Relaxed structures: Fm-3m Cu(111) on Fm-3m GeTe(100)

10 cells of Cu(111) on 3 of GeTe(100), with [1-21] along [011]; the film is strained by −0.1% and −3.8% in the plane and +1.4% along its normal. The learned potential PET-MAD placed the film on the substrate, for up to three pairs of terminations. DFT then relaxed up to 6 Å on each side of the interface, with the rest of the substrate held and the rest of the film rigid, and the same atoms of each slab alone.

The interface (Cu60Ge24Te24), relaxed in r2SCAN+rVV10:
108
Lattice="4.2036 0 0 0 12.6107 0 0 0 48" pbc="T T F"
Te 0.001 4.084 7.25
Te 0.001 8.288 7.25
Te 0.001 12.491 7.25
Ge 2.103 2.268 7.422
Ge 2.103 6.472 7.422
Ge 2.103 10.676 7.422
Ge 4.2 0.091 10.084
Ge 4.2 4.295 10.084
Ge 4.2 8.499 10.084
Te 2.103 2.001 10.204
Te 2.103 6.205 10.204
Te 2.103 10.408 10.204
Te 0 0 13.226
Ge 2.102 2.102 13.226
Te 0 4.204 13.226
Ge 2.102 6.305 13.226
Te 0 8.407 13.226
Ge 2.102 10.509 13.226
Ge 0 0 16.199
Te 2.102 2.102 16.199
Ge 0 4.204 16.199
Te 2.102 6.305 16.199
Ge 0 8.407 16.199
Te 2.102 10.509 16.199
Te 0 0 19.171
Ge 2.102 2.102 19.171
Te 0 4.204 19.171
Ge 2.102 6.305 19.171
Te 0 8.407 19.171
Ge 2.102 10.509 19.171
Ge 0 0 22.144
Te 2.102 2.102 22.144
Ge 0 4.204 22.144
Te 2.102 6.305 22.144
Ge 0 8.407 22.144
Te 2.102 10.509 22.144
Ge 1.894 2.101 24.999
Te 0.01 4.2 25.034
Ge 1.893 6.318 24.999
Te 0.005 8.407 25.036
Ge 1.9 10.517 25
Te 0.004 12.606 25.035
Te 2.094 2.13 28.002
Te 2.088 6.259 27.992
Te 2.153 10.49 28.113
Ge 3.985 0.057 28.332
Ge 4.037 4.2 28.268
Ge 3.992 8.325 28.319
Cu 0.945 2.882 30.446
Cu 0.94 5.395 30.444
Cu 0.916 0.352 30.538
Cu 3.018 1.605 30.487
Cu 3.013 6.671 30.487
Cu 0.915 7.925 30.527
Cu 3.035 9.187 30.52
Cu 0.946 10.443 30.506
Cu 3.033 11.703 30.513
Cu 3.059 4.138 30.569
Cu 2.384 0.357 32.581
Cu 0.285 1.632 32.565
Cu 2.388 2.869 32.583
Cu 0.309 4.137 32.557
Cu 2.386 5.406 32.582
Cu 0.283 6.646 32.563
Cu 2.382 7.919 32.58
Cu 0.292 9.194 32.578
Cu 2.393 10.444 32.596
Cu 0.29 11.692 32.58
Cu 3.858 0.356 34.642
Cu 3.856 2.881 34.647
Cu 3.856 5.394 34.646
Cu 3.858 7.92 34.642
Cu 1.753 1.615 34.661
Cu 1.752 4.138 34.657
Cu 1.752 6.66 34.661
Cu 1.753 9.179 34.661
Cu 3.856 10.443 34.663
Cu 1.753 11.706 34.661
Cu 1.098 0.354 36.736
Cu 3.2 1.615 36.736
Cu 1.098 2.876 36.736
Cu 3.2 4.137 36.736
Cu 1.098 5.398 36.736
Cu 3.2 6.66 36.736
Cu 1.098 7.921 36.736
Cu 3.2 9.182 36.736
Cu 1.098 10.443 36.736
Cu 3.2 11.704 36.736
Cu 2.523 0.348 38.789
Cu 0.421 1.609 38.789
Cu 2.523 2.871 38.789
Cu 0.421 4.132 38.789
Cu 2.523 5.393 38.789
Cu 0.421 6.654 38.789
Cu 2.523 7.915 38.789
Cu 0.421 9.176 38.789
Cu 2.523 10.437 38.789
Cu 0.421 11.698 38.789
Cu 3.953 0.348 40.845
Cu 1.851 1.61 40.845
Cu 3.953 2.871 40.845
Cu 1.851 4.132 40.845
Cu 3.953 5.393 40.845
Cu 1.851 6.654 40.845
Cu 3.953 7.915 40.845
Cu 1.851 9.176 40.845
Cu 3.953 10.437 40.845
Cu 1.851 11.698 40.845

The strained slab of Fm-3m Cu(111) alone (Cu60), relaxed in r2SCAN+rVV10:
60
Lattice="4.2036 0 0 0 12.6107 0 0 0 24" pbc="T T F"
Cu 0.924 0.352 6.8
Cu 3.025 1.613 6.801
Cu 0.924 2.874 6.8
Cu 3.025 4.135 6.801
Cu 0.924 5.396 6.8
Cu 3.025 6.657 6.801
Cu 0.924 7.918 6.8
Cu 3.025 9.179 6.801
Cu 0.924 10.44 6.8
Cu 3.025 11.701 6.801
Cu 2.385 0.352 8.868
Cu 0.284 1.613 8.868
Cu 2.385 2.874 8.868
Cu 0.284 4.135 8.868
Cu 2.385 5.396 8.868
Cu 0.284 6.657 8.868
Cu 2.385 7.918 8.868
Cu 0.284 9.179 8.868
Cu 2.385 10.44 8.868
Cu 0.284 11.701 8.868
Cu 3.865 0.352 10.944
Cu 1.763 1.613 10.944
Cu 3.865 2.874 10.944
Cu 1.763 4.135 10.944
Cu 3.865 5.396 10.944
Cu 1.763 6.657 10.944
Cu 3.865 7.918 10.944
Cu 1.763 9.179 10.944
Cu 3.865 10.44 10.944
Cu 1.763 11.701 10.944
Cu 1.103 0.352 13.03
Cu 3.204 1.613 13.03
Cu 1.103 2.874 13.03
Cu 3.204 4.135 13.03
Cu 1.103 5.396 13.03
Cu 3.204 6.657 13.03
Cu 1.103 7.918 13.03
Cu 3.204 9.179 13.03
Cu 1.103 10.44 13.03
Cu 3.204 11.701 13.03
Cu 2.528 0.346 15.083
Cu 0.426 1.607 15.083
Cu 2.528 2.868 15.083
Cu 0.426 4.129 15.083
Cu 2.528 5.39 15.083
Cu 0.426 6.651 15.083
Cu 2.528 7.912 15.083
Cu 0.426 9.173 15.083
Cu 2.528 10.434 15.083
Cu 0.426 11.695 15.083
Cu 3.958 0.346 17.139
Cu 1.856 1.607 17.139
Cu 3.958 2.868 17.139
Cu 1.856 4.129 17.139
Cu 3.958 5.39 17.139
Cu 1.856 6.651 17.139
Cu 3.958 7.912 17.139
Cu 1.856 9.173 17.139
Cu 3.958 10.434 17.139
Cu 1.856 11.695 17.139
